Relaxed point defects in CdBe2Se3 (Fdd2)

Each is one defect in a periodic cell, named by the atoms that it adds and removes. Nearby atoms may have rearranged, and its site needn't be the most stable one. Unless it was free, the lattice is the bulk crystal's, which may come from another functional.

One interstitial Al atom (AlBe24Cd12Se36, charge +2, atomic moments summing to 0.5 μB), loosely relaxed in r2SCAN:
73
Lattice="0 0 -10.769 0 11.6902 -5.3845 11.7266 0 -5.3845" pbc="T T T"
Cd 9.745 9.844 -18.848
Se 9.979 7.593 -17.566
Se 6.192 11.371 -17.397
Cd 7.806 7.661 -16.153
Be 3.939 7.836 -16.177
Be 11.692 7.819 -16.218
Be 4.409 11.617 -16.014
Se 11.392 9.769 -15.067
Se 8.099 1.919 -15.006
Se 3.722 9.78 -15.012
Se 11.532 1.775 -14.869
Se 0.227 9.926 -14.86
Se 8.012 9.919 -14.844
Se 7.784 5.538 -14.653
Se 3.942 6.182 -14.632
Be 9.828 2.019 -13.503
Be 1.934 5.858 -13.485
Be 5.878 5.881 -13.45
Be 9.766 5.86 -13.495
Be 1.962 9.731 -13.503
Be 9.713 9.674 -13.486
Cd 6.109 1.984 -13.428
Cd 5.826 9.871 -13.445
Se 2.159 3.94 -12.282
Se 9.993 3.955 -12.318
Se 1.732 7.792 -12.288
Se 9.54 7.76 -12.281
Se 5.656 4.13 -12.119
Se 6.052 7.648 -12.113
Se 9.834 0.324 -12.01
Se 2.017 11.373 -11.951
Se 9.686 11.354 -11.967
Be 11.712 3.896 -10.861
Be 3.919 3.831 -10.811
Cd 0.025 4.049 -10.767
Cd 7.9 4.02 -10.763
Cd 3.83 7.569 -10.798
Cd 11.647 7.664 -10.752
Be 7.816 7.82 -10.793
Be 7.771 11.677 -10.782
Be 8.062 0.033 -10.701
Be 11.512 11.662 -10.717
Se 4.185 1.88 -9.612
Se 7.608 9.752 -9.595
Se 7.647 1.775 -9.448
Se 3.888 5.496 -9.259
Se 11.706 5.523 -9.287
Se 0.036 6.182 -9.273
Se 7.849 6.157 -9.278
Se 4.082 9.99 -9.283
Cd 2.021 1.765 -8.144
Be 5.9 1.986 -8.101
Be 1.952 5.802 -8.078
Be 5.895 5.824 -8.103
Be 9.776 5.833 -8.095
Cd 1.623 9.593 -8.105
Be 5.989 9.603 -8.081
Cd 9.839 1.832 -8.039
Se 6.104 3.911 -6.883
Se 5.661 7.733 -6.882
Se 1.755 4.01 -6.796
Se 9.563 4.088 -6.771
Se 2.173 7.536 -6.715
Se 5.807 0.32 -6.556
Cd 3.956 4.151 -5.458
Be 0.026 0.022 -5.441
Be 3.909 0.01 -5.389
Be 7.848 3.874 -5.412
Se 0.141 1.985 -4.316
Se 3.699 1.75 -3.948
Be 1.73 2.132 -2.807
Al 3.683 0.043 -2.184
Se 1.434 0.329 -1.506

One interstitial P atom (Be24Cd12PSe36, charge -3), loosely relaxed in r2SCAN:
73
Lattice="0 0 -10.769 0 11.6902 -5.3845 11.7266 0 -5.3845" pbc="T T T"
Cd 9.768 9.866 -18.955
Se 9.987 7.674 -17.603
Se 5.872 11.472 -17.396
Be 11.688 11.685 -16.251
Be 7.881 3.828 -16.133
Cd 7.918 7.716 -16.058
Be 11.587 7.919 -16.1
Cd 11.637 4.173 -16.048
Se 0.213 9.848 -14.981
Se 3.664 9.803 -15.021
Se 11.498 1.761 -14.859
Se 8.031 1.915 -14.943
Se 11.463 9.876 -14.944
Se 4.128 6.361 -14.751
Se 8.017 10.007 -14.824
Se 7.753 5.549 -14.651
Se 11.326 6.417 -14.537
Be 1.891 9.667 -13.559
Cd 5.8 1.929 -13.534
Be 9.78 1.991 -13.505
Be 5.861 5.916 -13.515
Cd 5.772 9.79 -13.5
Be 9.729 9.773 -13.459
Be 9.575 5.974 -13.44
Se 2.461 3.76 -13.091
Se 9.936 3.944 -12.31
Se 5.621 4.134 -12.176
Be 1.796 5.598 -12.17
Se 1.673 7.841 -12.169
Se 9.457 7.884 -12.185
Se 6.034 7.631 -12.098
Se 1.951 11.356 -12.085
Se 9.709 0.286 -12.024
Se 9.792 11.459 -11.98
Be 3.63 3.697 -11.141
Be 11.699 3.924 -10.874
Be 3.947 11.527 -10.908
Be 3.901 0.025 -10.795
Be 7.789 0.054 -10.79
Cd 7.798 4.127 -10.783
Be 7.762 7.916 -10.745
Cd 3.823 7.395 -10.629
P 2.197 4.939 -10.261
Se 4.146 1.911 -9.634
Se 7.577 9.863 -9.6
Se 7.624 1.842 -9.49
Se 4.141 9.822 -9.533
Se 11.627 5.516 -9.344
Se 7.952 6.229 -9.235
Se 4.586 5.579 -8.938
Be 2.475 5.66 -8.272
Be 9.84 5.869 -8.151
Cd 2.008 1.905 -8.13
Cd 9.859 1.885 -8.135
Be 5.894 2.055 -8.125
Cd 1.941 9.793 -8.119
Be 5.863 9.781 -8.134
Be 6.246 5.97 -7.775
Se 2.296 7.525 -6.906
Se 1.804 4.093 -6.77
Se 9.572 4.094 -6.784
Se 5.841 7.964 -6.814
Se 5.88 0.293 -6.68
Se 6.154 3.909 -6.711
Cd 0.048 7.525 -5.562
Be 4.022 7.889 -5.505
Be 7.811 0.05 -5.435
Cd 3.881 4.083 -5.168
Se 0.177 1.888 -4.355
Se 3.714 1.556 -4.28
Be 1.933 1.807 -2.97
Se 1.908 0.29 -1.272
Be 0.009 0.005 -0.02

One interstitial P atom (Be24Cd12PSe36, charge -1), loosely relaxed in r2SCAN:
73
Lattice="0 0 -10.769 0 11.6902 -5.3845 11.7266 0 -5.3845" pbc="T T T"
Cd 9.73 9.89 -18.921
Se 9.952 7.667 -17.578
Se 5.872 11.434 -17.406
Be 11.666 7.866 -16.236
Be 3.865 11.677 -16.227
Be 11.703 11.668 -16.215
Cd 7.826 7.705 -16.081
Be 8.094 3.809 -16.001
Se 3.656 9.756 -15.035
Se 11.484 9.779 -14.991
Se 11.528 1.791 -14.854
Se 8.081 1.871 -14.88
Se 0.195 9.957 -14.926
Se 8.002 9.981 -14.836
Se 3.925 6.161 -14.736
Se 11.48 6.213 -14.689
Se 7.767 5.556 -14.6
Be 1.919 5.848 -13.598
Be 1.904 9.696 -13.558
Cd 5.816 1.899 -13.53
Be 9.806 1.981 -13.461
Be 5.802 5.853 -13.463
Be 9.74 9.746 -13.504
Cd 5.764 9.855 -13.486
Be 9.644 5.889 -13.431
Se 2.068 3.839 -12.559
Se 1.674 7.777 -12.377
Se 9.893 3.938 -12.258
Se 9.521 7.827 -12.26
Se 5.53 4.107 -12.163
Se 6.043 7.619 -12.137
Se 9.737 0.296 -11.981
Se 1.966 11.351 -12.011
Se 9.784 11.43 -11.999
Be 3.651 3.843 -10.98
Be 7.785 0.036 -10.793
Be 11.659 3.845 -10.844
Cd 7.716 4.075 -10.776
Cd 3.816 7.665 -10.766
Be 7.8 7.872 -10.794
Cd 0.212 4.05 -10.738
P 3.046 5.53 -9.809
Se 4.084 1.864 -9.675
Se 7.577 9.804 -9.617
Se 7.588 1.812 -9.49
Se 4.127 9.937 -9.49
Se 11.691 5.566 -9.364
Se 7.992 6.193 -9.268
Se 4.625 4.852 -8.458
Be 1.658 5.815 -8.23
Cd 2.019 1.831 -8.089
Cd 9.787 1.9 -8.094
Be 5.89 2.075 -8.11
Be 9.869 5.866 -8.074
Be 5.864 9.747 -8.123
Cd 1.907 9.826 -8.124
Be 6.307 5.898 -7.81
Se 2.184 7.561 -6.878
Se 5.729 7.854 -6.853
Se 1.612 4.08 -6.816
Se 9.724 4.109 -6.722
Se 5.839 0.323 -6.627
Se 6.461 3.812 -6.607
Cd 3.991 4.125 -5.649
Cd 0.004 7.704 -5.476
Be 3.902 7.821 -5.48
Be 3.913 0.005 -5.427
Be 7.815 0.026 -5.424
Be 11.722 0.051 -5.436
Se 0.15 1.887 -4.284
Se 3.671 1.825 -4.237
Be 1.917 1.931 -2.908
Se 1.9 0.311 -1.298

One interstitial P atom (Be24Cd12PSe36, charge +1), loosely relaxed in r2SCAN:
73
Lattice="0 0 -10.769 0 11.6902 -5.3845 11.7266 0 -5.3845" pbc="T T T"
Cd 9.757 9.862 -18.884
Se 9.998 7.644 -17.543
Se 6.328 11.155 -17.46
Cd 7.805 7.662 -16.154
Be 4.56 10.973 -16.216
Be 11.531 0.064 -16.079
Be 8.052 11.627 -16.129
Se 7.941 1.91 -14.916
Se 11.424 1.854 -14.853
Se 3.807 9.536 -14.893
Se 11.557 9.818 -14.948
Se 0.253 9.974 -14.886
Se 8.124 9.889 -14.811
Se 7.786 5.527 -14.671
Se 3.944 6.077 -14.672
Be 9.72 2.031 -13.483
Be 5.87 5.83 -13.474
Be 1.934 5.893 -13.515
Be 9.77 5.864 -13.507
Be 1.941 9.716 -13.502
Be 9.818 9.692 -13.455
Cd 5.757 1.779 -13.355
Cd 5.961 9.826 -13.393
Se 2.142 4.027 -12.308
Se 9.963 3.968 -12.299
Se 1.737 7.808 -12.302
Se 9.58 7.758 -12.287
Se 5.635 4.107 -12.136
Se 6.085 7.577 -12.139
Se 9.855 0.315 -11.997
Se 2.019 11.371 -11.981
Se 9.735 11.421 -11.976
P 3.673 1.022 -11.384
Be 11.695 3.944 -10.844
Cd 7.845 4.033 -10.785
Cd 0.016 4.097 -10.801
Be 3.877 4.107 -10.817
Cd 11.684 7.699 -10.767
Cd 3.867 7.814 -10.806
Be 7.846 7.796 -10.837
Be 0.002 7.879 -10.807
Se 7.661 9.729 -9.676
Se 7.558 1.736 -9.54
Se 3.929 2.272 -9.479
Se 4.173 9.993 -9.396
Se 11.678 5.575 -9.283
Se 3.875 5.704 -9.285
Se 0.029 6.212 -9.293
Se 7.868 6.161 -9.283
Be 5.994 9.554 -8.199
Cd 9.757 1.868 -8.116
Be 5.933 1.99 -8.092
Be 5.886 5.845 -8.135
Be 1.945 5.93 -8.094
Be 9.77 5.865 -8.067
Cd 1.956 9.88 -8.057
Cd 1.784 1.857 -7.959
Se 6.085 3.921 -6.939
Se 5.68 7.702 -6.903
Se 9.528 4.086 -6.77
Se 1.715 4.167 -6.786
Se 2.179 7.656 -6.739
Se 5.81 0.322 -6.609
Cd 3.945 3.995 -5.457
Be 0.046 0.024 -5.415
Be 3.913 0.025 -5.381
Be 7.781 0.023 -5.398
Be 7.811 3.834 -5.397
Be 3.953 7.691 -5.422
Se 0.141 2.006 -4.296
Se 3.628 1.791 -4.119
Be 1.838 2.169 -2.865
Se 1.553 0.508 -1.344

One interstitial P atom (Be24Cd12PSe36, charge +3), loosely relaxed in r2SCAN:
73
Lattice="0 0 -10.769 0 11.6902 -5.3845 11.7266 0 -5.3845" pbc="T T T"
Cd 9.7 9.875 -18.857
Se 9.989 7.621 -17.554
Se 5.886 11.376 -17.333
Cd 7.81 7.74 -16.181
Be 3.942 8.013 -16.25
Be 11.705 11.663 -16.174
Be 11.646 7.857 -16.129
Cd 11.668 4.004 -16.05
Se 8.06 1.909 -14.966
Se 3.649 9.804 -14.969
Se 11.482 9.764 -14.942
Se 11.509 1.752 -14.816
Se 8.12 5.51 -14.787
Se 4.424 6.147 -14.845
Se 0.174 9.941 -14.849
Se 8.017 9.937 -14.814
Be 6.383 5.933 -13.711
Cd 5.9 1.682 -13.587
Be 9.784 1.967 -13.467
Be 9.744 9.699 -13.458
Be 1.896 9.751 -13.533
Cd 5.783 9.987 -13.523
Be 9.911 5.841 -13.434
Be 1.33 5.745 -13.146
P 4.256 5.969 -12.552
Se 2.121 3.896 -12.256
Se 10.017 3.913 -12.266
Se 9.512 7.747 -12.255
Se 1.681 7.757 -12.302
Se 5.65 4.098 -12.206
Se 6.083 7.584 -12.249
Se 9.733 0.301 -11.959
Se 1.967 11.345 -11.96
Se 9.785 11.373 -11.963
Be 3.888 0.021 -10.805
Be 7.821 0.002 -10.77
Cd 11.668 7.712 -10.757
Be 7.827 11.684 -10.799
Be 3.848 3.786 -10.687
Cd 7.961 4.039 -10.705
Be 7.853 7.823 -10.705
Cd 3.563 7.792 -10.443
Se 4.109 1.906 -9.555
Se 7.566 9.766 -9.603
Se 7.562 1.789 -9.503
Se 4.107 9.999 -9.395
Se 11.571 5.523 -9.303
Se 3.904 5.515 -9.241
Se 0.097 6.182 -9.249
Se 7.799 6.165 -9.246
Cd 9.78 1.765 -8.13
Be 5.876 2.005 -8.099
Be 5.879 5.843 -8.054
Be 5.874 9.714 -8.094
Cd 1.961 1.817 -8.042
Be 1.968 5.838 -8.017
Be 9.7 5.844 -8.049
Cd 1.858 9.874 -8.016
Se 6.118 3.931 -6.88
Se 5.665 7.782 -6.898
Se 9.593 4.024 -6.83
Se 1.74 4.078 -6.727
Se 2.184 7.602 -6.713
Se 5.826 0.347 -6.562
Be 7.904 3.788 -5.469
Cd 3.954 3.869 -5.459
Be 3.879 0.009 -5.409
Be 11.702 0.014 -5.386
Be 0 3.794 -5.394
Se 0.206 1.885 -4.211
Se 3.654 1.749 -4.055
Be 1.901 1.927 -2.741
Se 1.908 0.337 -1.176

One interstitial P atom (Be24Cd12PSe36, charge -2, atomic moments summing to 0.5 μB), loosely relaxed in r2SCAN:
73
Lattice="0 0 -10.769 0 11.6902 -5.3845 11.7266 0 -5.3845" pbc="T T T"
Cd 9.736 9.909 -18.938
Se 9.958 7.683 -17.586
Se 5.868 11.441 -17.407
Be 11.66 7.886 -16.228
Be 3.859 11.678 -16.235
Be 11.693 11.685 -16.223
Cd 7.832 7.696 -16.094
Be 8.158 3.823 -16.004
Se 3.657 9.759 -15.043
Se 11.478 9.809 -15
Se 8.041 1.874 -14.881
Se 0.196 9.89 -14.946
Se 11.409 1.625 -14.821
Se 3.947 6.174 -14.76
Se 7.977 9.967 -14.834
Se 11.449 6.298 -14.662
Se 7.767 5.564 -14.594
Be 1.928 5.844 -13.632
Be 1.902 9.688 -13.559
Cd 5.782 1.915 -13.54
Be 5.804 5.86 -13.462
Be 9.726 9.749 -13.516
Cd 5.747 9.842 -13.472
Be 9.748 1.93 -13.447
Be 9.64 5.92 -13.431
Se 2.097 3.852 -12.663
Se 1.686 7.777 -12.379
Se 9.89 3.933 -12.278
Se 5.521 4.115 -12.157
Se 9.5 7.843 -12.245
Se 6.034 7.617 -12.119
Se 9.7 0.277 -11.95
Se 1.955 11.379 -12.046
Se 9.757 11.428 -12.025
Be 3.591 3.832 -11.015
Be 7.773 0.037 -10.766
Be 11.647 3.841 -10.841
Cd 7.723 4.076 -10.793
Be 7.797 7.868 -10.776
Be 11.68 11.671 -10.826
Cd 3.81 7.649 -10.707
Cd 0.501 3.962 -10.475
P 3.024 5.494 -9.801
Se 4.084 1.854 -9.686
Se 7.574 9.812 -9.619
Se 7.616 1.825 -9.471
Se 4.123 9.967 -9.5
Se 11.68 5.564 -9.372
Se 8.013 6.174 -9.25
Se 4.626 4.839 -8.448
Cd 1.947 1.884 -8.179
Be 1.614 5.789 -8.247
Be 5.89 2.102 -8.133
Cd 1.903 9.835 -8.124
Be 5.859 9.763 -8.134
Cd 9.806 1.979 -8.027
Be 9.894 5.835 -8.021
Be 6.318 5.888 -7.811
Se 2.204 7.56 -6.896
Se 5.735 7.862 -6.873
Se 1.605 4.087 -6.796
Se 5.836 0.334 -6.65
Se 6.525 3.839 -6.617
Se 9.888 4.132 -6.593
Cd 4.016 4.136 -5.674
Be 3.908 0.011 -5.461
Cd 0.011 7.662 -5.513
Be 3.914 7.832 -5.493
Be 7.803 0.034 -5.432
Se 3.667 1.827 -4.284
Se 0.133 1.892 -4.29
Be 1.92 1.947 -2.944
Se 1.882 0.324 -1.298

One interstitial P atom (Be24Cd12PSe36, atomic moments summing to 0.6 μB), loosely relaxed in r2SCAN:
73
Lattice="0 0 -10.769 0 11.6902 -5.3845 11.7266 0 -5.3845" pbc="T T T"
Cd 9.782 9.828 -18.875
Se 9.954 7.6 -17.522
Se 5.943 11.382 -17.394
Be 0.065 11.646 -16.158
Be 3.964 11.682 -16.188
Be 7.856 11.665 -16.168
Cd 11.694 3.96 -16.051
Cd 7.756 7.683 -16.149
Be 11.632 7.86 -16.087
P 4.772 6.27 -15.112
Se 8.073 1.91 -14.973
Se 3.753 9.769 -15.017
Se 11.499 9.793 -14.944
Se 0.264 9.855 -14.875
Se 11.558 1.696 -14.81
Se 8.048 9.916 -14.829
Se 7.976 5.52 -14.667
Se 2.702 6.488 -14.605
Cd 5.924 1.828 -13.492
Be 9.814 1.949 -13.492
Be 6.098 5.835 -13.48
Be 1.973 9.655 -13.508
Be 9.784 9.699 -13.47
Cd 5.834 9.881 -13.459
Be 9.875 5.827 -13.444
Be 1.49 5.664 -13.104
Se 10.037 3.881 -12.276
Se 9.635 7.753 -12.261
Se 2.117 3.808 -12.161
Se 5.639 4.086 -12.21
Se 6.116 7.613 -12.168
Se 1.638 7.776 -12.088
Se 9.776 0.281 -11.983
Se 2.012 11.363 -11.996
Se 9.86 11.387 -11.979
Be 3.949 3.839 -10.792
Cd 7.862 3.988 -10.838
Cd 3.904 7.65 -10.79
Be 7.861 7.846 -10.833
Be 0.023 11.67 -10.809
Se 7.682 9.806 -9.664
Se 4.172 1.91 -9.594
Se 4.188 9.957 -9.556
Se 7.649 1.758 -9.502
Se 7.841 6.136 -9.354
Se 3.924 5.509 -9.299
Se 11.474 5.472 -9.225
Se 0.061 6.148 -9.247
Be 5.919 5.85 -8.18
Be 5.95 9.786 -8.245
Cd 1.98 9.889 -8.192
Cd 9.84 1.817 -8.11
Cd 2.046 1.862 -8.057
Be 5.93 1.993 -8.145
Be 2.017 5.852 -8.093
Be 9.637 5.829 -8.048
Se 5.82 7.866 -7.141
Se 6.154 3.934 -6.947
Se 2.319 7.664 -6.912
Se 9.567 4.039 -6.763
Se 1.772 4.11 -6.727
Se 5.887 0.354 -6.607
Be 4.201 7.922 -5.643
Be 3.944 0.041 -5.429
Be 7.886 0.022 -5.442
Be 0.011 3.82 -5.387
Be 7.869 3.832 -5.414
Cd 4.029 4.044 -5.403
Cd 0.128 7.59 -5.433
Se 0.256 1.885 -4.213
Se 3.715 1.802 -4.097
Be 1.979 1.947 -2.723
Se 1.98 0.273 -1.221

One interstitial P atom (Be24Cd12PSe36, charge +2, atomic moments summing to 0.6 μB), loosely relaxed in r2SCAN:
73
Lattice="0 0 -10.769 0 11.6902 -5.3845 11.7266 0 -5.3845" pbc="T T T"
Cd 9.756 9.858 -18.89
Se 9.997 7.647 -17.546
Se 6.37 11.182 -17.512
Be 4.688 10.886 -16.262
Cd 11.718 4.123 -16.194
Cd 7.805 7.652 -16.152
Be 11.724 7.883 -16.19
Be 8.077 11.631 -16.129
Be 11.466 0.06 -16.033
Se 7.965 1.918 -14.932
Se 11.407 1.871 -14.862
Se 3.817 9.56 -14.912
Se 11.557 9.828 -14.946
Se 0.261 9.98 -14.889
Se 8.126 9.892 -14.818
Se 7.784 5.513 -14.668
Se 3.94 6.098 -14.682
Be 9.72 2.036 -13.467
Be 5.864 5.813 -13.494
Be 1.925 5.923 -13.534
Be 9.769 5.865 -13.508
Be 1.922 9.734 -13.475
Be 9.819 9.685 -13.461
Cd 5.841 1.781 -13.385
Cd 5.978 9.816 -13.375
Se 9.964 3.969 -12.298
Se 2.112 4.05 -12.323
Se 1.731 7.825 -12.305
Se 9.572 7.76 -12.299
Se 5.624 4.075 -12.145
Se 6.081 7.551 -12.147
Se 9.872 0.31 -12
Se 2.029 11.377 -11.954
Se 9.737 11.424 -11.995
P 3.561 0.895 -11.21
Be 3.84 4.149 -10.875
Be 11.689 3.947 -10.835
Cd 7.851 4.046 -10.785
Cd 11.665 7.701 -10.771
Cd 3.864 7.808 -10.809
Be 7.848 7.79 -10.849
Se 7.67 9.722 -9.694
Se 7.553 1.739 -9.551
Se 3.845 2.28 -9.496
Se 4.191 9.998 -9.406
Se 11.677 5.576 -9.283
Se 3.872 5.675 -9.289
Se 0.027 6.219 -9.291
Se 7.864 6.166 -9.29
Be 6.011 9.542 -8.221
Cd 9.748 1.879 -8.127
Be 5.987 1.975 -8.057
Be 5.892 5.841 -8.145
Be 1.938 5.924 -8.101
Be 9.764 5.874 -8.075
Cd 1.966 9.847 -8.086
Cd 1.699 1.863 -7.895
Se 6.071 3.912 -6.949
Se 5.691 7.703 -6.918
Se 9.516 4.093 -6.782
Se 1.728 4.177 -6.76
Se 2.17 7.643 -6.734
Se 5.824 0.315 -6.598
Be 3.958 7.686 -5.455
Be 0.047 0.03 -5.401
Be 3.928 0.039 -5.367
Be 7.795 0.021 -5.389
Be 7.806 3.843 -5.406
Cd 3.956 3.997 -5.432
Se 0.157 2.007 -4.273
Se 3.667 1.791 -4.055
Be 1.854 2.218 -2.876
Se 1.543 0.529 -1.321

One interstitial F atom (Be24Cd12FSe36, charge -1), loosely relaxed in r2SCAN:
73
Lattice="0 0 -10.769 0 11.6902 -5.3845 11.7266 0 -5.3845" pbc="T T T"
Cd 9.738 9.881 -18.872
Se 9.988 7.641 -17.552
Se 5.893 11.42 -17.359
Cd 11.703 4.024 -16.276
Be 11.707 7.835 -16.18
Cd 7.818 7.7 -16.112
Se 8.028 1.939 -14.969
Se 3.683 9.786 -14.984
Se 11.526 9.776 -14.954
Se 11.51 1.786 -14.865
Se 0.219 9.918 -14.861
Se 8.046 9.975 -14.846
Se 7.792 5.54 -14.656
Se 3.944 6.202 -14.681
Se 11.696 6.161 -14.698
Be 9.788 1.998 -13.511
Be 1.95 5.846 -13.534
Be 9.776 5.856 -13.492
Be 1.945 9.686 -13.499
Be 9.775 9.718 -13.495
Cd 5.818 9.893 -13.499
Cd 5.891 1.922 -13.43
Be 5.855 5.831 -13.445
Se 2.12 3.926 -12.416
Se 9.981 3.935 -12.278
Se 1.735 7.75 -12.279
Se 9.568 7.788 -12.288
Se 6.11 7.649 -12.191
Se 5.526 4.119 -12.125
Se 9.755 0.326 -11.976
Se 9.811 11.391 -11.966
Se 1.987 11.327 -11.946
Cd 7.77 4.073 -10.854
Be 0.016 0.016 -10.762
Be 3.905 0.026 -10.777
Be 7.816 0.04 -10.779
Be 11.712 3.866 -10.787
Cd 3.897 7.753 -10.814
Be 7.829 7.873 -10.818
Be 0.005 11.675 -10.781
Be 3.479 3.916 -10.471
F 2.099 4.106 -9.564
Se 7.601 9.802 -9.594
Se 7.605 1.819 -9.491
Se 4.123 1.886 -9.522
Se 4.13 9.958 -9.437
Se 11.692 5.576 -9.309
Se 7.901 6.202 -9.301
Se 4.165 5.714 -9.245
Be 2.018 5.35 -8.45
Cd 9.8 1.819 -8.105
Be 5.887 2.007 -8.11
Be 9.794 5.882 -8.107
Be 5.872 9.738 -8.098
Cd 1.964 1.786 -8.024
Be 6 5.937 -8.049
Cd 1.929 9.805 -8.018
Se 6.097 3.957 -6.885
Se 9.503 4.09 -6.835
Se 2.204 7.514 -6.846
Se 5.71 7.836 -6.847
Se 1.749 4.027 -6.684
Se 5.859 0.333 -6.583
Cd 0.039 7.687 -5.48
Be 3.873 7.854 -5.462
Be 3.931 0.009 -5.377
Be 7.828 0.024 -5.399
Be 7.823 3.872 -5.417
Cd 3.975 4.058 -5.372
Se 0.207 1.905 -4.218
Se 3.714 1.778 -4.105
Be 1.967 1.988 -2.776
Se 1.936 0.33 -1.218

One interstitial F atom (Be24Cd12FSe36, charge +1), loosely relaxed in r2SCAN:
73
Lattice="0 0 -10.769 0 11.6902 -5.3845 11.7266 0 -5.3845" pbc="T T T"
Cd 9.762 9.817 -18.876
Se 10.011 7.599 -17.508
Se 5.906 11.382 -17.356
Cd 7.768 7.774 -16.216
Be 3.935 11.686 -16.197
Se 8.06 1.936 -14.973
Se 3.702 9.785 -15.014
Se 11.495 9.759 -14.963
Se 11.556 1.679 -14.864
Se 0.207 9.857 -14.927
Se 7.998 9.976 -14.841
Se 7.544 5.594 -14.706
Se 3.864 6.169 -14.691
Se 11.109 5.287 -13.76
Be 9.827 1.814 -13.555
Be 9.22 6.236 -13.568
Be 1.961 9.723 -13.58
Cd 5.942 1.818 -13.45
Be 1.936 5.864 -13.488
Be 9.734 9.798 -13.519
Cd 5.788 9.877 -13.452
Be 5.704 5.905 -13.439
Se 1.774 7.833 -12.418
Se 10.157 3.694 -12.255
Se 2.137 3.968 -12.201
Se 5.618 4.094 -12.175
Se 9.422 7.918 -12.235
Se 5.984 7.642 -12.117
Se 9.774 0.261 -11.958
Se 1.996 11.346 -11.973
Se 9.794 11.422 -11.983
Be 0.126 7.864 -10.883
Be 7.826 0.024 -10.785
Be 3.92 3.832 -10.783
Cd 7.827 4.113 -10.819
Cd 11.636 7.587 -10.845
Cd 3.755 7.691 -10.752
Be 7.706 7.927 -10.765
Be 0.032 11.649 -10.774
Cd 0.004 4.007 -10.69
F 0.527 6.732 -9.989
Se 4.166 1.907 -9.605
Se 7.579 9.823 -9.557
Se 7.657 1.838 -9.522
Se 4.122 9.925 -9.468
Se 3.951 5.528 -9.279
Se 11.698 5.503 -9.282
Se 7.866 6.208 -9.29
Cd 2.042 1.757 -8.109
Cd 9.813 1.883 -8.061
Be 5.913 2.004 -8.143
Be 5.917 5.858 -8.091
Be 9.784 5.867 -8.071
Be 5.84 9.719 -8.105
Cd 1.911 9.876 -8.129
Be 2.367 5.69 -7.777
Se 6.127 3.928 -6.913
Se 5.631 7.771 -6.912
Se 2.141 7.585 -6.811
Se 1.902 3.937 -6.65
Se 9.574 4.128 -6.731
Se 5.852 0.352 -6.596
Be 3.917 0.005 -5.384
Be 7.816 0.024 -5.413
Be 7.832 3.862 -5.424
Be 3.876 7.85 -5.441
Be 0.016 11.639 -5.423
Be 0.157 3.76 -5.3
Cd 4.113 3.961 -5.273
Se 0.254 1.857 -4.144
Se 3.718 1.738 -4.014
Be 1.98 1.994 -2.662
Se 1.951 0.297 -1.2

One interstitial F atom (Be24Cd12FSe36, atomic moments summing to 0.7 μB), loosely relaxed in r2SCAN:
73
Lattice="0 0 -10.769 0 11.6902 -5.3845 11.7266 0 -5.3845" pbc="T T T"
Cd 9.741 9.773 -18.793
Se 10.125 7.556 -17.411
Se 5.888 11.37 -17.374
Cd 7.828 7.646 -16.164
Be 7.797 11.661 -16.161
Se 3.714 9.805 -15.055
Se 8.018 1.906 -14.976
Se 11.456 9.907 -14.959
Se 0.177 9.927 -14.882
Se 11.485 1.724 -14.832
Se 7.977 9.898 -14.848
Se 3.959 6.14 -14.705
Se 7.727 5.509 -14.639
Se 11.576 5.587 -14.229
Be 1.973 5.872 -13.565
Be 1.987 9.792 -13.637
Cd 5.9 1.834 -13.451
Be 9.743 1.939 -13.492
Be 9.708 9.714 -13.51
Be 5.827 5.857 -13.435
Cd 5.774 9.829 -13.447
Be 9.562 5.772 -13.333
Se 1.848 7.878 -12.576
Se 2.168 3.97 -12.282
Se 9.499 7.758 -12.268
Se 9.925 3.824 -12.178
Se 5.626 4.08 -12.134
Se 6.024 7.603 -12.105
Se 9.728 0.287 -11.97
Se 1.972 11.38 -11.984
Se 9.757 11.365 -11.968
Be 0.332 8.122 -10.921
Be 3.913 0.017 -10.829
Be 11.704 0.058 -10.782
Cd 0.02 3.916 -10.846
Be 3.9 3.858 -10.775
Cd 3.74 7.635 -10.776
Cd 11.655 7.668 -10.789
Be 7.774 7.846 -10.779
Be 3.888 11.654 -10.757
Be 7.799 11.666 -10.769
Be 11.689 11.678 -10.783
Be 11.721 3.83 -10.739
Cd 7.775 4.013 -10.668
F 1.162 7.394 -9.898
Se 4.114 1.911 -9.59
Se 7.574 1.721 -9.453
Se 7.595 9.761 -9.547
Se 4.095 9.876 -9.462
Se 11.687 5.536 -9.278
Se 3.848 5.508 -9.246
Se 7.848 6.186 -9.236
Cd 1.981 1.821 -8.09
Cd 9.777 1.805 -8.08
Be 5.849 1.954 -8.099
Be 5.841 5.835 -8.078
Be 5.832 9.68 -8.11
Cd 1.873 9.843 -8.1
Be 1.938 5.735 -7.95
Be 9.802 5.864 -8.037
Se 6.088 3.9 -6.902
Se 5.659 7.748 -6.879
Se 9.532 4.068 -6.774
Se 2.141 7.585 -6.772
Se 5.819 0.294 -6.566
Se 1.782 3.982 -6.638
Be 7.813 3.837 -5.407
Be 3.892 7.825 -5.445
Cd 4.018 3.953 -5.333
Se 0.201 1.929 -4.166
Se 3.687 1.721 -4.043
Be 1.954 1.996 -2.704
Se 1.904 0.317 -1.204
